Relaxed structures: I4/mmm In(110) on Fd-3m ScNi2(100)

2 cells of In(110) on 1 of ScNi2(100), with [001] along [011]; the film is strained by +3.4% and +2.4% in the plane and −4.5% along its normal. The learned potential PET-MAD placed the film on the substrate, for up to three pairs of terminations. DFT then relaxed up to 6 Å on each side of the interface, with the rest of the substrate held and the rest of the film rigid, and the same atoms of each slab alone.

The interface (10 In, 14 Ni and 7 Sc atoms), relaxed in r2SCAN+rVV10:
31
Lattice="4.835 0 0 0 4.835 0 0 0 34.56" pbc="T T F"
Ni 4.834 3.244 6.735
Sc 2.417 2.343 7.191
Ni 1.175 0.001 8.049
Ni 3.652 0 8.05
Sc 4.834 2.349 8.948
Ni 2.415 1.216 9.713
Ni 2.415 3.637 9.716
Sc 0 4.809 10.593
Ni 1.214 2.417 11.442
Ni 3.617 2.417 11.438
Sc 2.418 0 12.281
Ni 4.834 1.208 13.127
Ni 4.834 3.626 13.133
Sc 2.406 2.418 14
Ni 1.21 0.002 14.847
Ni 3.62 0.002 14.835
Sc 4.822 2.42 15.627
Ni 2.438 1.22 16.547
Ni 2.437 3.618 16.545
Sc 0.064 0.004 17.263
Ni 3.668 2.423 18.315
In 1.198 2.421 18.688
In 2.758 0.005 19.12
In 3.607 2.426 21.044
In 0.908 0.009 21.354
In 3.453 0.007 23.344
In 1.035 2.425 23.344
In 1.036 0.002 25.573
In 3.454 2.42 25.573
In 3.454 0.006 27.803
In 1.036 2.424 27.803

The slab of Fd-3m ScNi2(100) alone (14 Ni and 7 Sc atoms), relaxed in r2SCAN+rVV10:
21
Lattice="4.835 0 0 0 4.835 0 0 0 25.6" pbc="T T F"
Ni 4.834 3.244 7.251
Sc 2.417 2.343 7.707
Ni 1.175 0.001 8.565
Ni 3.652 0 8.566
Sc 4.834 2.349 9.464
Ni 2.415 1.216 10.228
Ni 2.415 3.637 10.231
Sc 0 4.809 11.109
Ni 1.214 2.417 11.958
Ni 3.617 2.417 11.954
Sc 2.418 0 12.796
Ni 0.003 1.198 13.644
Ni 0.003 3.637 13.65
Sc 2.454 2.418 14.466
Ni 1.22 0.002 15.382
Ni 3.624 0.001 15.388
Sc 0.066 2.419 16.133
Ni 2.421 1.25 17.04
Ni 2.418 3.589 17.04
Sc 0.105 0.002 17.92
Ni 3.972 2.422 18.358

The strained slab of I4/mmm In(110) alone (10 In atoms), relaxed in r2SCAN+rVV10:
10
Lattice="4.835 0 0 0 4.835 0 0 0 22.4" pbc="T T F"
In 3.325 0.06 6.881
In 0.913 2.442 6.883
In 0.943 0.022 9.11
In 3.362 2.451 9.11
In 3.399 0.013 11.206
In 0.981 2.431 11.206
In 0.982 0.008 13.435
In 3.4 2.425 13.435
In 3.4 0.012 15.665
In 0.983 2.429 15.665

The interface (10 In, 14 Ni and 7 Sc atoms), relaxed in r2SCAN+rVV10:
31
Lattice="4.835 0 0 0 4.835 0 0 0 35.84" pbc="T T F"
Sc 2.417 4.831 7.127
Ni 0.003 1.257 7.926
Ni 0.004 3.576 7.928
Sc 2.417 2.415 8.842
Ni 1.211 0 9.554
Ni 3.619 0 9.55
Sc 0 2.418 10.48
Ni 2.419 1.202 11.29
Ni 2.419 3.632 11.29
Sc 0 0.001 12.156
Ni 1.214 2.418 12.991
Ni 3.628 2.418 12.989
Sc 2.415 0 13.864
Ni 0.006 1.212 14.685
Ni 0.006 3.624 14.685
Sc 2.423 2.417 15.576
Ni 3.619 0.001 16.343
Ni 1.203 0.002 16.364
Sc 0.008 2.42 17.326
Ni 2.419 1.202 18.009
Ni 2.419 3.636 18.008
In 0.104 0.003 19.052
In 3.167 2.423 20.133
In 0.759 2.437 22.006
In 3.127 0.014 22.058
In 0.666 0.021 24.243
In 3.083 2.439 24.243
In 3.084 0.016 26.472
In 0.667 2.433 26.472
In 0.667 0.02 28.701
In 3.085 2.437 28.701

The slab of Fd-3m ScNi2(100) alone (14 Ni and 7 Sc atoms), relaxed in r2SCAN+rVV10:
21
Lattice="4.835 0 0 0 4.835 0 0 0 24" pbc="T T F"
Sc 2.417 4.831 6.605
Ni 0.003 1.257 7.404
Ni 0.004 3.576 7.406
Sc 2.417 2.415 8.32
Ni 1.211 0 9.031
Ni 3.619 0 9.028
Sc 0 2.418 9.958
Ni 2.419 1.202 10.768
Ni 2.419 3.632 10.768
Sc 0 0.001 11.634
Ni 1.207 2.417 12.478
Ni 3.63 2.417 12.478
Sc 2.418 0 13.304
Ni 0.001 1.201 14.183
Ni 0.001 3.634 14.183
Sc 2.418 2.418 15.053
Ni 1.214 0 15.836
Ni 3.622 0 15.836
Sc 0.001 2.417 16.858
Ni 2.418 1.246 17.406
Ni 2.418 3.589 17.406

The interface (10 In, 14 Ni and 7 Sc atoms), relaxed in r2SCAN+rVV10:
31
Lattice="4.835 0 0 0 4.835 0 0 0 34.56" pbc="T T F"
Ni 0.001 1.256 6.678
Ni 0 3.581 6.68
Sc 2.417 2.417 7.235
Ni 1.211 0.001 8.249
Ni 3.624 0.001 8.25
Sc 0.001 2.417 9.025
Ni 2.419 1.217 9.902
Ni 2.418 3.616 9.902
Sc 0.001 4.835 10.736
Ni 1.209 2.418 11.6
Ni 3.626 2.418 11.6
Sc 2.418 0.001 12.438
Ni 4.833 1.2 13.302
Ni 4.833 3.637 13.302
Sc 2.408 2.418 14.137
Ni 1.206 0.001 15.04
Ni 3.59 0.001 15.018
Sc 4.826 2.42 15.717
Ni 2.409 1.244 16.76
Ni 2.408 3.594 16.759
Sc 4.797 0.003 17.388
In 3.921 2.421 18.793
In 2.225 0.003 19.197
In 4.705 0.026 21.085
In 2.162 2.438 21.331
In 2.211 0.023 23.376
In 4.628 2.44 23.376
In 4.629 0.018 25.605
In 2.212 2.435 25.605
In 2.212 0.021 27.835
In 4.63 2.439 27.835

The slab of Fd-3m ScNi2(100) alone (14 Ni and 7 Sc atoms), relaxed in r2SCAN+rVV10:
21
Lattice="4.835 0 0 0 4.835 0 0 0 24" pbc="T T F"
Ni 0.001 1.256 6.607
Ni 0 3.581 6.609
Sc 2.417 2.417 7.165
Ni 1.211 0.001 8.178
Ni 3.624 0.001 8.179
Sc 0.001 2.417 8.954
Ni 2.419 1.217 9.832
Ni 2.418 3.616 9.831
Sc 0.001 4.835 10.665
Ni 1.209 2.418 11.529
Ni 3.626 2.418 11.529
Sc 2.418 0 12.373
Ni 0 1.2 13.225
Ni 0 3.636 13.225
Sc 2.418 2.417 14.054
Ni 1.204 0 14.977
Ni 3.632 0 14.976
Sc 0.001 2.418 15.671
Ni 2.418 1.266 16.603
Ni 2.418 3.57 16.603
Sc 4.835 0 17.393
